Relaxed point defects in ZnBrI (Pmmn)

Each is one defect in a periodic cell, named by the atoms that it adds and removes. Nearby atoms may have rearranged, and its site needn't be the most stable one. Unless it was free, the lattice is the bulk crystal's, which may come from another functional.

Li in place of one Zn atom (Br16I16LiZn15, charge +1, atomic moments summing to 1.4 μB), relaxed in r2SCAN+rVV10:
48
Lattice="8.1919 -7.9003 0 8.1919 7.9003 0 0 0 11.7965" pbc="T T T"
I 7.17 0.978 1.438
I 11.258 0.993 1.417
I 7.153 -6.888 1.512
I 7.181 -3.209 1.533
I 11.255 -3.246 1.541
I 3.06 -2.663 1.549
I 3.083 1.003 1.547
I 7.183 5.21 1.533
Zn 9.222 1.005 3.039
Zn 5.2 1.01 3.127
Zn 13.24 1.011 3.092
Zn 5.126 -2.936 3.169
Zn 13.321 -2.941 3.16
Zn 9.217 -3.024 3.259
Zn 9.206 5.047 3.26
Li 9.191 -6.889 3.453
Br 13.222 -0.951 4.536
Br 9.224 -0.944 4.493
Br 9.222 2.96 4.482
Br 13.211 2.972 4.538
Br 5.227 -0.958 4.56
Br 5.231 2.982 4.554
Br 9.205 -4.829 4.755
Br 9.204 6.854 4.755
Br 7.141 -2.969 7.217
Br 11.288 -2.964 7.216
Br 3.104 0.964 7.182
Br 7.211 0.966 7.233
Br 11.229 0.966 7.234
Br 15.315 0.967 7.188
Br 7.153 4.901 7.211
Br 11.273 4.896 7.207
Zn 7.139 -4.96 8.605
Zn 3.094 -1.013 8.598
Zn 3.1 2.94 8.599
Zn 7.142 6.889 8.603
Zn 7.178 -1.011 8.655
Zn 11.255 -1.01 8.659
Zn 7.179 2.945 8.654
Zn 11.248 2.944 8.655
I 9.219 -5.001 10.214
I 1.024 -0.947 10.217
I 5.118 -4.932 10.259
I 5.115 -1.005 10.252
I 9.215 -1.042 10.288
I 13.315 -1.002 10.261
I 5.117 2.96 10.254
I 9.213 3.006 10.288

Li in place of one Zn atom (Br16I16LiZn15, atomic moments summing to 0.7 μB), relaxed in r2SCAN+rVV10:
48
Lattice="8.1919 -7.9003 0 8.1919 7.9003 0 0 0 11.7965" pbc="T T T"
I 11.263 0.994 1.444
I 7.188 -6.914 1.537
I 11.243 -3.139 1.548
I 7.188 -3.047 1.536
I 7.169 0.989 1.457
I 7.187 5.049 1.548
I 3.054 -2.775 1.556
I 3.052 0.995 1.562
Zn 5.137 -2.932 3.15
Zn 13.32 -2.949 3.15
Zn 5.147 1.01 3.1
Zn 9.222 1.009 3.055
Zn 13.311 1.01 3.068
Zn 9.199 -2.995 3.244
Zn 9.2 5.014 3.25
Li 9.179 -6.896 3.45
Br 13.228 -0.957 4.53
Br 9.227 -0.924 4.521
Br 9.23 2.939 4.523
Br 13.226 2.975 4.53
Br 5.197 -0.951 4.554
Br 5.191 2.969 4.556
Br 9.208 -4.808 4.741
Br 9.205 6.824 4.749
Br 7.134 -2.959 7.204
Br 11.297 -2.957 7.201
Br 3.108 0.964 7.161
Br 7.195 0.965 7.216
Br 11.25 0.965 7.218
Br 15.313 0.967 7.167
Br 7.145 4.89 7.199
Br 11.289 4.889 7.194
Zn 7.155 -4.959 8.593
Zn 3.079 -1.014 8.584
Zn 7.173 -1.008 8.65
Zn 3.085 2.94 8.584
Zn 7.174 2.938 8.647
Zn 11.271 2.939 8.647
Zn 7.154 6.888 8.589
Zn 11.27 -1.008 8.651
I 9.221 -4.959 10.186
I 5.134 -4.942 10.243
I 1.023 -0.98 10.187
I 5.106 -1.009 10.234
I 13.327 -1.005 10.243
I 5.11 2.956 10.235
I 9.22 -1.005 10.264
I 9.222 2.97 10.259

Li in place of one Zn atom (Br32I32LiZn31, charge -1), relaxed in r2SCAN+rVV10:
96
Lattice="0 -15.8006 0 16.3839 0 0 8.1919 -7.9003 11.7965" pbc="T T T"
I 3.069 -14.814 1.475
I 7.174 -14.823 1.53
I 11.249 -14.824 1.533
I 15.355 -14.816 1.479
I 7.16 -10.867 1.546
I 11.266 -10.87 1.545
I 3.071 -6.911 1.544
I 7.163 -6.923 1.548
I 11.263 -6.925 1.549
I 15.356 -6.915 1.546
I 7.162 -2.969 1.544
I 11.265 -2.969 1.545
I 3.05 -10.857 1.558
I 15.376 -10.856 1.56
I 3.05 -2.982 1.56
I 15.376 -2.983 1.56
Zn 5.03 -14.81 3.069
Zn 9.208 -14.809 3.13
Zn 13.392 -14.81 3.072
Zn 9.212 -10.872 3.15
Zn 9.212 -2.949 3.149
Zn 5.088 -10.88 3.153
Zn 13.336 -10.88 3.154
Zn 17.405 -10.898 3.239
Zn 5.108 -6.909 3.168
Zn 9.212 -6.908 3.16
Zn 13.318 -6.908 3.168
Zn 17.405 -6.908 3.171
Zn 5.09 -2.94 3.151
Zn 13.335 -2.94 3.153
Zn 17.405 -2.921 3.24
Li 17.406 -14.812 3.281
Br 5.148 -16.771 4.568
Br 9.22 -16.783 4.587
Br 13.292 -16.771 4.57
Br 5.147 -12.852 4.569
Br 13.294 -12.852 4.57
Br 9.221 -12.839 4.591
Br 5.136 -8.891 4.589
Br 9.223 -8.889 4.585
Br 13.309 -8.891 4.59
Br 17.414 -8.851 4.608
Br 17.414 -4.969 4.609
Br 5.134 -4.929 4.59
Br 9.222 -4.931 4.589
Br 13.309 -4.93 4.592
Br 17.413 -16.867 4.684
Br 17.413 -12.754 4.682
Br 7.162 -18.764 7.191
Br 11.257 -18.765 7.192
Br 15.34 -18.772 7.2
Br 19.464 -18.773 7.201
Br 7.162 -14.814 7.199
Br 11.256 -14.814 7.199
Br 15.352 -14.814 7.201
Br 19.449 -14.814 7.201
Br 7.162 -10.865 7.192
Br 11.257 -10.865 7.193
Br 15.339 -10.857 7.2
Br 19.465 -10.856 7.201
Br 7.161 -6.914 7.193
Br 11.259 -6.914 7.193
Br 15.351 -6.914 7.202
Br 19.453 -6.913 7.203
Zn 7.17 -20.74 8.634
Zn 11.269 -20.741 8.634
Zn 15.354 -20.738 8.634
Zn 19.47 -20.738 8.635
Zn 7.166 -16.793 8.627
Zn 11.269 -16.793 8.627
Zn 15.364 -16.793 8.617
Zn 19.456 -16.794 8.617
Zn 7.167 -12.839 8.627
Zn 11.269 -12.839 8.628
Zn 15.364 -12.838 8.618
Zn 19.458 -12.837 8.618
Zn 7.168 -8.891 8.635
Zn 11.267 -8.891 8.635
Zn 15.353 -8.894 8.633
Zn 19.467 -8.893 8.634
I 9.219 -20.731 10.235
I 13.314 -20.735 10.248
I 17.412 -20.734 10.241
I 21.51 -20.736 10.249
I 9.217 -16.776 10.237
I 13.314 -16.776 10.241
I 17.409 -16.78 10.241
I 21.504 -16.776 10.242
I 9.218 -12.828 10.238
I 13.315 -12.829 10.243
I 17.41 -12.826 10.242
I 21.506 -12.83 10.243
I 9.217 -8.877 10.237
I 13.313 -8.873 10.248
I 17.409 -8.877 10.241
I 21.506 -8.873 10.248
